Relaxed structures: P21/m MoTe2(001) on P-3m1 MgCl2(0001)

2 cells of MoTe2(001) on 4 of MgCl2(0001), with [1-10] along [11-20]; the film is strained by +3.4% and −1.1% in the plane and −1.8% along its normal. The learned potential PET-MAD placed the film on the substrate, for up to three pairs of terminations. DFT then relaxed up to 6 Å on each side of the interface, with the rest of the substrate held and the rest of the film rigid, and the same atoms of each slab alone.

The interface (32 Cl, 16 Mg, 8 Mo and 16 Te atoms), relaxed in r2SCAN+rVV10:
72
Lattice="7.2295 0 0 -3.6148 6.261 0 0 0 48" pbc="T T F"
Cl 1.804 1.04 6.885
Cl 5.419 1.04 6.885
Cl -0.004 4.17 6.885
Cl 3.611 4.17 6.885
Mg 1.801 3.126 8.263
Mg 5.416 3.126 8.263
Mg -0.007 6.256 8.263
Mg 3.608 6.256 8.263
Cl -0.005 2.082 9.627
Cl 3.61 2.082 9.627
Cl -1.812 5.213 9.627
Cl 1.802 5.213 9.627
Cl 1.807 1.044 12.721
Cl 5.422 1.044 12.721
Cl 0 4.174 12.721
Cl 3.615 4.174 12.721
Mg 0 0 14.087
Mg 3.615 0 14.087
Mg -1.807 3.13 14.087
Mg 1.807 3.13 14.087
Cl 0 2.087 15.453
Cl 3.615 2.087 15.453
Cl -1.807 5.218 15.453
Cl 1.807 5.218 15.453
Cl 1.807 1.044 18.565
Cl 5.422 1.044 18.565
Cl 0 4.174 18.565
Cl 3.615 4.174 18.565
Mg 0 0 19.931
Mg 3.615 0 19.931
Mg -1.807 3.13 19.931
Mg 1.807 3.13 19.931
Cl 0 2.087 21.298
Cl 3.615 2.087 21.298
Cl -1.807 5.218 21.298
Cl 1.807 5.218 21.298
Cl 1.797 1.036 24.353
Cl 5.41 1.036 24.351
Cl -0.01 4.167 24.353
Cl 3.603 4.166 24.352
Mg 1.798 3.124 25.722
Mg 5.408 3.122 25.72
Mg -0.009 6.255 25.722
Mg 3.601 6.252 25.719
Cl -0.009 2.081 27.082
Cl 3.599 2.077 27.098
Cl -1.817 5.212 27.082
Cl 1.793 5.208 27.098
Te 0.048 0.027 30.349
Te -1.757 3.158 30.35
Te 3.705 0.053 30.92
Te 1.896 3.182 30.916
Mo 5.853 1.291 32.27
Mo 4.043 4.42 32.269
Mo 1.47 0.849 32.484
Mo -0.336 3.981 32.486
Te 3.618 2.087 33.801
Te 1.812 5.22 33.802
Te 0.044 2.112 34.414
Te -1.766 5.243 34.414
Te 4.723 0.63 37.274
Te 2.916 3.761 37.274
Te 1.079 0.616 37.895
Te -0.728 3.746 37.895
Mo 4.361 2.504 39.201
Mo 2.554 5.635 39.201
Mo 1.501 2.95 39.41
Mo -0.307 6.081 39.41
Te -0.648 1.704 40.763
Te -2.456 4.834 40.763
Te 2.941 1.697 41.341
Te 1.133 4.828 41.341

The strained slab of P21/m MoTe2(001) alone (8 Mo and 16 Te atoms), relaxed in r2SCAN+rVV10:
24
Lattice="7.2295 0 0 -3.6148 6.261 0 0 0 24" pbc="T T F"
Te 0.038 0.01 6.434
Te -1.765 3.144 6.43
Te 3.696 0.039 7.017
Te 1.887 3.164 7.019
Mo 5.844 1.279 8.358
Mo 4.036 4.404 8.36
Mo 1.462 0.824 8.577
Mo -0.348 3.964 8.577
Te 3.61 2.066 9.893
Te 1.806 5.203 9.89
Te 0.039 2.095 10.505
Te -1.774 5.222 10.509
Te 4.775 0.658 13.383
Te 2.967 3.788 13.383
Te 1.131 0.643 14.004
Te -0.676 3.774 14.004
Mo 4.413 2.532 15.31
Mo 2.606 5.662 15.31
Mo 1.553 2.978 15.519
Mo -0.255 6.109 15.519
Te -0.596 1.732 16.872
Te -2.404 4.862 16.872
Te 2.993 1.725 17.45
Te 1.185 4.855 17.45

The interface (32 Cl, 16 Mg, 8 Mo and 16 Te atoms), relaxed in r2SCAN+rVV10:
72
Lattice="7.2295 0 0 -3.6148 6.261 0 0 0 48" pbc="T T F"
Cl 1.804 1.04 6.881
Cl 5.419 1.04 6.881
Cl -0.004 4.17 6.881
Cl 3.611 4.17 6.881
Mg 1.801 3.126 8.259
Mg 5.416 3.126 8.259
Mg -0.007 6.256 8.259
Mg 3.608 6.256 8.259
Cl -0.005 2.082 9.624
Cl 3.61 2.082 9.624
Cl -1.812 5.213 9.624
Cl 1.802 5.213 9.624
Cl 1.807 1.044 12.717
Cl 5.422 1.044 12.717
Cl 0 4.174 12.717
Cl 3.615 4.174 12.717
Mg 0 0 14.083
Mg 3.615 0 14.083
Mg -1.807 3.13 14.083
Mg 1.807 3.13 14.083
Cl 0 2.087 15.449
Cl 3.615 2.087 15.449
Cl -1.807 5.218 15.449
Cl 1.807 5.218 15.449
Cl 1.807 1.044 18.562
Cl 5.422 1.044 18.562
Cl 0 4.174 18.562
Cl 3.615 4.174 18.562
Mg 0 0 19.928
Mg 3.615 0 19.928
Mg -1.807 3.13 19.928
Mg 1.807 3.13 19.928
Cl 0 2.087 21.294
Cl 3.615 2.087 21.294
Cl -1.807 5.218 21.294
Cl 1.807 5.218 21.294
Cl 1.818 1.036 24.361
Cl 5.44 1.04 24.368
Cl 0.012 4.167 24.361
Cl 3.634 4.171 24.367
Mg -1.79 3.127 25.74
Mg 1.821 3.124 25.725
Mg -3.598 6.257 25.741
Mg 0.012 6.254 25.725
Cl 0.023 2.086 27.11
Cl 3.625 2.077 27.093
Cl -1.786 5.216 27.111
Cl 1.816 5.208 27.093
Te 3.568 4.113 30.347
Te 5.379 0.984 30.35
Te 1.722 0.958 30.918
Te -0.084 4.092 30.918
Mo 4.996 2.855 32.269
Mo 3.189 5.978 32.269
Mo 3.956 0.163 32.485
Mo 2.148 3.288 32.485
Te -0.001 2.051 33.802
Te -1.806 5.185 33.805
Te 3.579 2.029 34.416
Te 1.766 5.158 34.412
Te 0.697 0.387 37.261
Te -1.111 3.517 37.261
Te 4.349 0.402 37.875
Te 2.542 3.532 37.875
Mo -0.737 1.64 39.19
Mo -2.545 4.771 39.19
Mo 2.121 1.194 39.396
Mo 0.314 4.324 39.396
Te 4.264 2.434 40.744
Te 2.457 5.564 40.744
Te 0.677 2.45 41.332
Te -1.13 5.58 41.332

The strained slab of P21/m MoTe2(001) alone (8 Mo and 16 Te atoms), relaxed in r2SCAN+rVV10:
24
Lattice="7.2295 0 0 -3.6148 6.261 0 0 0 24" pbc="T T F"
Te 5.383 0.974 6.424
Te 3.572 4.103 6.423
Te 1.726 0.949 7.009
Te -0.08 4.082 7.009
Mo 5.001 2.841 8.35
Mo 3.192 5.97 8.35
Mo 3.96 0.159 8.568
Mo 2.154 3.284 8.569
Te 0.001 2.043 9.883
Te -1.804 5.178 9.886
Te 3.58 2.023 10.5
Te 1.769 5.152 10.497
Te 0.636 0.327 13.388
Te -1.171 3.457 13.388
Te 4.288 0.342 14.002
Te 2.481 3.473 14.002
Mo -0.798 1.581 15.317
Mo -2.606 4.711 15.317
Mo 2.06 1.134 15.524
Mo 0.253 4.264 15.524
Te 4.203 2.374 16.871
Te 2.396 5.505 16.871
Te 0.616 2.39 17.46
Te -1.191 5.521 17.46
